Relaxed structures: SrCo2Ga3

In SrCo2Ga3, one Co atom in 8 was replaced by Fe or Ni. All runs used one cell of 24 atoms, in which the atoms and the lattice relaxed.

SrCo2Ga3 (Cmcm), relaxed in r2SCAN:
{"group": "Cmcm", "cell": {"a": 10.111, "b": 7.613, "c": 5.232}, "sites": [["Co", "8e", 0.1966, 0.5, 0], ["Ga", "4c", 0, 0.4374, 0.75], ["Ga", "8g", 0.2009, 0.2224, 0.75], ["Sr", "4c", 0, 0.1565, 0.25]]}

SrCo2Ga3 (Cmcm), relaxed in PBEsol:
{"group": "Cmcm", "cell": {"a": 10.013, "b": 7.597, "c": 5.208}, "sites": [["Co", "8e", 0.1979, 0.5, 0], ["Ga", "4c", 0, 0.4401, 0.75], ["Ga", "8g", 0.2, 0.2227, 0.75], ["Sr", "4c", 0, 0.1558, 0.25]]}

Fe substituting for Co in SrCo2Ga3 (Cmcm), 1 in 8, spin-polarized, relaxed in r2SCAN (doubtful: the cells may be in different spin or electronic states, so their differences needn't come from the stated change):
24
Lattice="0 -8.147 0.004 -5.1201 -4.0706 -4.9838 5.1201 4.0764 -4.9878" pbc="T T T"
Sr -0.009 -6.822 -8.717
Ga -0.003 -3.571 -8.714
Co -2.117 -4.062 -7.488
Co 2.119 -4.075 -7.477
Ga -3.115 -10.35 -6.243
Ga -2.033 -6.282 -6.228
Ga 2.036 -6.289 -6.232
Ga 0.018 -4.572 -6.231
Ga 3.093 -2.214 -6.236
Sr -0.01 -1.32 -6.227
Co -3.004 -8.144 -4.982
Fe -2.111 -4.071 -4.984
Co 2.16 -4.071 -4.984
Co 2.995 0.003 -4.986
Sr -0.01 -6.821 -3.74
Ga -3.115 -5.938 -3.721
Ga 0.018 -3.569 -3.737
Ga -2.033 -1.86 -3.74
Ga 2.036 -1.852 -3.736
Ga 3.093 2.22 -3.735
Co -2.117 -4.079 -2.48
Co 2.119 -4.066 -2.491
Ga -0.003 -4.57 -1.253
Sr -0.009 -1.319 -1.251

Fe substituting for Co in SrCo2Ga3 (Cmcm), 1 in 8, spin-polarized, relaxed in PBEsol (doubtful: it relaxed to a cell whose proportions differ from the given one's by over 8%):
24
Lattice="0 -7.674 0.0026 -5.0223 -3.8352 -5.1644 5.0223 3.8388 -5.1671" pbc="T T T"
Sr 0.007 -6.472 -9.038
Ga -0.012 -3.397 -9.027
Co -1.996 -3.83 -7.688
Co 1.995 -3.836 -7.734
Ga -3.041 -9.755 -6.465
Ga -2.004 -5.988 -6.457
Ga 2.03 -5.968 -6.46
Ga 3.012 -2.11 -6.459
Sr -0.007 -1.208 -6.455
Ga 0.026 -4.309 -6.447
Co -3.045 -7.672 -5.163
Fe -2.025 -3.835 -5.164
Co 2.019 -3.835 -5.164
Co 3.029 0.002 -5.166
Sr -0.007 -6.463 -3.874
Ga -3.041 -5.59 -3.861
Ga 0.026 -3.362 -3.882
Ga -2.004 -1.683 -3.872
Ga 2.03 -1.702 -3.869
Ga 3.012 2.114 -3.872
Co -1.996 -3.84 -2.641
Co 1.995 -3.835 -2.595
Ga -0.012 -4.274 -1.302
Sr 0.007 -1.198 -1.29

Ni substituting for Co in SrCo2Ga3 (Cmcm), 1 in 8, relaxed in r2SCAN:
24
Lattice="0 -7.6251 0.0015 -5.0661 -3.8115 -5.2194 5.0661 3.8135 -5.2209" pbc="T T T"
Sr 0.007 -6.427 -9.137
Ga 0 -3.331 -9.137
Co -1.994 -3.811 -7.823
Co 1.991 -3.81 -7.821
Ga -3.039 -9.73 -6.543
Ga -2.025 -5.949 -6.538
Ga 2.038 -5.93 -6.52
Ga 0 -4.299 -6.539
Ga 3.035 -2.121 -6.518
Sr 0.001 -1.195 -6.521
Co -3.065 -7.624 -5.219
Ni -2.012 -3.812 -5.219
Co 1.969 -3.812 -5.219
Co 3.076 0.001 -5.22
Sr 0.001 -6.428 -3.918
Ga -3.039 -5.519 -3.894
Ga 0 -3.324 -3.9
Ga -2.025 -1.674 -3.9
Ga 2.038 -1.693 -3.919
Ga 3.035 2.123 -3.922
Co -1.994 -3.812 -2.616
Co 1.991 -3.813 -2.618
Ga 0 -4.292 -1.302
Sr 0.007 -1.196 -1.302

Ni substituting for Co in SrCo2Ga3 (Cmcm), 1 in 8, relaxed in PBEsol:
24
Lattice="0 -7.609 0.0015 -5.0153 -3.8035 -5.1966 5.0153 3.8055 -5.1982" pbc="T T T"
Sr 0.006 -6.418 -9.096
Ga 0 -3.345 -9.097
Co -1.987 -3.803 -7.79
Co 1.984 -3.802 -7.789
Ga -3.018 -9.708 -6.512
Ga -1.993 -5.933 -6.508
Ga 2.007 -5.915 -6.493
Ga 0 -4.268 -6.507
Ga 3.015 -2.114 -6.49
Sr 0.002 -1.186 -6.493
Co -3.024 -7.608 -5.196
Ni -2.006 -3.803 -5.197
Co 1.968 -3.803 -5.197
Co 3.031 0.001 -5.197
Sr 0.002 -6.421 -3.9
Ga -3.018 -5.508 -3.879
Ga 0 -3.339 -3.886
Ga -1.993 -1.674 -3.885
Ga 2.007 -1.692 -3.9
Ga 3.015 2.116 -3.904
Co -1.987 -3.804 -2.603
Co 1.984 -3.805 -2.604
Ga 0 -4.261 -1.297
Sr 0.006 -1.189 -1.297
